Relaxed crystal structures

Ca2Cu2HfS5 (C2/m), relaxed in r2SCAN+rVV10:
{"group": "C2/m", "cell": {"a": 12.485, "b": 3.745, "c": 9.087, "beta": 116.93}, "sites": [["Ca", "4i", 0.1678, 0, 0.7077], ["Cu", "4i", 0.4368, 0, 0.7014], ["Hf", "2a", 0, 0, 0], ["S", "2d", 0, 0.5, 0.5], ["S", "4i", 0.1661, 0, 0.2962], ["S", "4i", 0.3821, 0, 0.0606]]}

Cu2Al2TeS3 (C2), relaxed in r2SCAN+rVV10:
{"group": "C2", "cell": {"a": 12.035, "b": 5.455, "c": 5.457, "beta": 116.05}, "sites": [["Cu", "4c", 0.1377, 0, 0.8606], ["Al", "4c", 0.1322, 0.5446, 0.4008], ["Te", "2a", 0, 0.265, 0], ["S", "2b", 0, 0.7732, 0.5], ["S", "4c", 0.2501, 0.279, 0.7408]]}
